Relaxed structures from a DFT study of I on Se's site at the intrinsic stacking fault on (111) in ZnSe (F-43m)

They can include metastable forms and reference structures, such as a clean host or a free molecule. Learned potentials proposed many of the starting structures, and made any amorphous part.

A guest at one site (ISe95Zn96, charge +1), relaxed in r2SCAN:
192
Lattice="12.0207 -6.9402 0 0 13.8803 0 0 0 26.1967" pbc="T T T"
Zn 10.006 -3.463 0.016
Zn 8.046 -0.01 0
Zn 12.014 0.033 0.001
Zn 9.993 3.448 0.001
Zn 6.022 3.477 0.015
Zn 7.982 6.93 0.001
Zn 4.014 6.973 0.001
Zn 2.004 10.398 0.015
Zn 6.035 10.388 0
Zn 4.275 -0.154 0.104
Zn 2.004 3.78 0.104
Zn 11.753 6.786 0.104
Se 6.013 -3.471 2.447
Se 8.016 -0.001 2.447
Se 10.015 3.469 2.447
Se 0 6.943 2.447
Se 4.007 6.943 2.447
Se 8.012 6.939 2.447
Se 10.009 -3.465 2.452
Se 4.019 -0.007 2.491
Se 2.004 3.485 2.491
Se 6.019 3.475 2.452
Se 12.009 6.934 2.491
Se 2.004 10.401 2.452
Zn 11.997 -4.613 3.284
Zn 6.037 -1.171 3.304
Zn 10.019 -1.149 3.279
Zn 4.031 2.327 3.284
Zn 8.02 2.309 3.279
Zn 12.014 2.312 3.279
Zn 2.004 5.814 3.304
Zn 6.009 5.791 3.279
Zn 9.991 5.769 3.304
Zn 8.008 9.249 3.279
Zn 4.014 9.252 3.279
Zn 2.004 12.697 3.284
Se 8.014 -4.627 5.721
Se 2.004 -1.157 5.723
Se 6.016 -1.159 5.737
Se 10.018 -1.156 5.721
Se 0 2.314 5.723
Se 4.008 2.314 5.723
Se 8.014 2.313 5.721
Se 2.004 5.79 5.737
Se 6.01 5.784 5.721
Se 10.012 5.781 5.737
Se -0.001 9.255 5.721
Se 4.008 9.255 5.721
Zn 10.015 -5.782 6.547
Zn 12.019 -2.311 6.547
Zn 2.004 1.157 6.544
Zn 6.013 1.158 6.547
Zn 10.017 1.157 6.545
Zn 4.009 4.629 6.547
Zn 6.011 8.097 6.545
Zn 0 11.564 6.547
Zn 4.008 11.565 6.547
Zn 8.021 -2.317 6.55
Zn 8.007 4.623 6.55
Zn 2.004 8.106 6.55
Se 10.018 -5.782 8.991
Se 4.006 -2.313 8.991
Se 8.016 -2.314 8.993
Se 2.004 1.157 8.988
Se 6.01 1.158 8.991
Se 10.017 1.157 8.989
Se 0 4.627 8.991
Se 4.008 4.627 8.991
Se 8.012 4.626 8.993
Se 2.004 8.1 8.993
Se 6.011 8.097 8.989
Se 0.001 11.567 8.991
Zn 6.011 -3.47 9.811
Zn 10.018 -3.47 9.815
Zn 0 0.001 9.811
Zn 4.007 0.001 9.811
Zn 8.014 0.001 9.811
Zn 2.004 3.471 9.811
Zn 6.01 3.47 9.815
Zn 10.018 3.47 9.811
Zn 0 6.941 9.811
Zn 4.008 6.941 9.811
Zn 8.014 6.941 9.811
Zn 2.004 10.412 9.815
Se 6.01 -3.47 12.266
Se 10.017 -3.469 12.269
Se 0 0.001 12.266
Se 4.007 0.001 12.266
Se 8.014 0.001 12.266
Se 2.004 3.47 12.266
Se 6.011 3.471 12.269
Se 10.018 3.47 12.266
Se -0.001 6.941 12.266
Se 4.008 6.941 12.266
Se 8.014 6.941 12.266
Se 2.004 10.411 12.269
Zn 10.017 -5.784 13.085
Zn 4.008 -2.313 13.085
Zn 8.012 -2.312 13.084
Zn 2.004 1.157 13.086
Zn 6.011 1.157 13.085
Zn 10.017 1.157 13.086
Zn 0.001 4.628 13.085
Zn 4.006 4.628 13.085
Zn 8.015 4.628 13.084
Zn 2.004 8.096 13.084
Zn 6.01 8.097 13.086
Zn -0.001 11.568 13.085
Se 10.017 -5.783 15.545
Se 4.007 -2.313 15.545
Se 8.01 -2.31 15.543
Se 2.004 1.157 15.546
Se 6.011 1.157 15.545
Se 10.017 1.157 15.546
Se 0 4.628 15.545
Se 4.007 4.628 15.545
Se 8.018 4.63 15.543
Se 2.004 8.093 15.543
Se 6.01 8.097 15.546
Se 0 11.567 15.545
Zn 10.013 -3.467 16.345
Zn 6.015 3.473 16.345
Zn 2.004 10.406 16.345
Zn 6.01 -3.47 16.355
Zn -0.001 0 16.351
Zn 4.008 0 16.351
Zn 8.014 0.002 16.355
Zn 2.004 3.472 16.351
Zn 10.018 3.47 16.355
Zn -0.001 6.941 16.355
Zn 4.008 6.941 16.355
Zn 8.014 6.942 16.355
Se 6.009 -3.47 18.815
Se 10.005 -3.462 18.803
Se -0.001 0 18.812
Se 4.008 0 18.812
Se 8.014 0.002 18.815
Se 12.019 0 18.815
Se 2.004 3.472 18.812
Se 6.023 3.478 18.803
Se 10.019 3.47 18.815
Se 4.009 6.94 18.815
Se 8.014 6.942 18.815
Se 2.004 10.396 18.803
Zn 8.011 -4.626 19.622
Zn 12.005 -4.617 19.586
Zn 6.013 -1.158 19.615
Zn 10.016 -1.154 19.622
Zn 4.023 2.323 19.586
Zn 8.017 2.314 19.622
Zn 12.019 2.312 19.622
Zn 2.004 5.787 19.615
Zn 6.012 5.787 19.622
Zn 10.015 5.782 19.615
Zn 4.009 9.252 19.622
Zn 2.004 12.705 19.586
Se 8.013 -4.626 22.085
Se 11.987 -4.607 22.059
Se 6.021 -1.162 22.081
Se 10.017 -1.155 22.085
Se 4.041 2.333 22.059
Se 8.015 2.314 22.085
Se 2.004 5.796 22.081
Se 6.011 5.785 22.085
Se 10.007 5.778 22.081
Se 0 9.253 22.085
Se 4.007 9.253 22.085
Se 2.004 12.685 22.059
Zn 2.004 1.157 22.568
Zn 4.032 -2.318 22.889
Zn 8.023 -2.318 22.906
Zn 6.027 1.138 22.889
Zn 10.017 1.157 22.896
Zn 8.005 4.622 22.906
Zn 11.996 4.622 22.889
Zn 0.008 4.651 22.889
Zn 3.999 4.651 22.889
Zn 2.004 8.108 22.906
Zn 6.011 8.097 22.896
Zn 10.001 8.079 22.889
Se 8.017 -2.315 25.363
Se 11.99 -2.283 25.355
I 2.004 1.157 25.363
Se 6.052 1.168 25.355
Se 10.017 1.157 25.354
Se 8.011 4.626 25.363
Se 12.01 4.585 25.355
Se 4.038 4.658 25.355
Se 2.004 8.1 25.363
Se 6.011 8.097 25.354
Se 9.976 8.108 25.355
Se 4.018 11.526 25.355
